Relaxed surfaces of CdS (F-43m)

Miller indices refer to the conventional cell with roughly a = 5.8 Å. A slab's termination, or an adsorbate's site, needn't be the most stable one. Unless it was free, the lattice is the bulk crystal's, which may come from another functional.

A (110) slab (8 Cd and 8 S atoms), relaxed in r2SCAN+rVV10:
16
Lattice="4.1373 0 0 0 5.851 0 0 0 28.8606" pbc="T T F"
S 2.069 1.501 7.022
Cd 0 0.335 7.66
Cd 2.069 2.857 9.137
S 0 4.321 9.306
S 2.069 1.415 11.274
Cd 0 5.794 11.39
Cd 2.069 2.857 13.349
S 0 4.322 13.433
S 2.069 1.396 15.428
Cd 0 5.782 15.512
Cd 2.069 2.869 17.47
S 0 4.341 17.587
S 2.069 1.396 19.554
Cd 0 5.782 19.724
Cd 2.069 3.26 21.2
S 0 4.426 21.839

A (100) slab (10 Cd and 10 S atoms), relaxed in r2SCAN+rVV10:
20
Lattice="5.851 0 0 0 5.851 0 0 0 29.0076" pbc="T T F"
Cd 0 0 8.367
S 1.643 1.641 8.591
S 4.208 4.21 8.591
Cd 2.926 0 10.098
Cd 0 2.926 10.092
S 4.41 1.445 11.576
S 1.441 4.406 11.576
Cd 2.926 2.926 13.006
Cd 0 0 13.074
S 1.487 1.463 14.504
S 4.364 4.388 14.504
Cd 0 2.926 15.934
Cd 2.926 0 16.002
S 4.41 1.481 17.432
S 1.441 4.37 17.432
Cd 0 0 18.915
Cd 2.926 2.926 18.909
S 1.643 1.285 20.416
S 4.208 4.566 20.416
Cd 0 2.926 20.64

A (211) slab (13 Cd and 13 S atoms), relaxed in r2SCAN+rVV10 with the first 10 atoms held:
26
Lattice="4.1373 0 0 0 10.1343 0 0 0 28.7121" pbc="T T F"
S 0 4.223 11.967
Cd 0 6.756 11.967
S 2.069 0.845 13.162
Cd 2.069 3.378 13.162
Cd 0 0 14.356
S 0 7.601 14.356
S 2.069 4.223 15.55
Cd 2.069 6.756 15.55
S 0 0.845 16.745
Cd 0 3.378 16.745
S 0.001 7.272 6.916
Cd 2.069 6.314 8.099
S 2.069 3.864 8.206
Cd 4.137 9.176 8.23
Cd 0.001 3.527 9.502
S 4.135 0.837 9.748
S 2.069 7.483 10.599
Cd 2.066 9.997 10.891
S 2.183 7.55 17.963
Cd 2.069 10.098 17.968
S 0.376 4.165 19.161
Cd 0.114 6.724 19.248
Cd 2.606 2.83 19.849
S 1.389 0.801 20.292
Cd 2.266 8.829 21.26
S 0.142 7.512 21.625
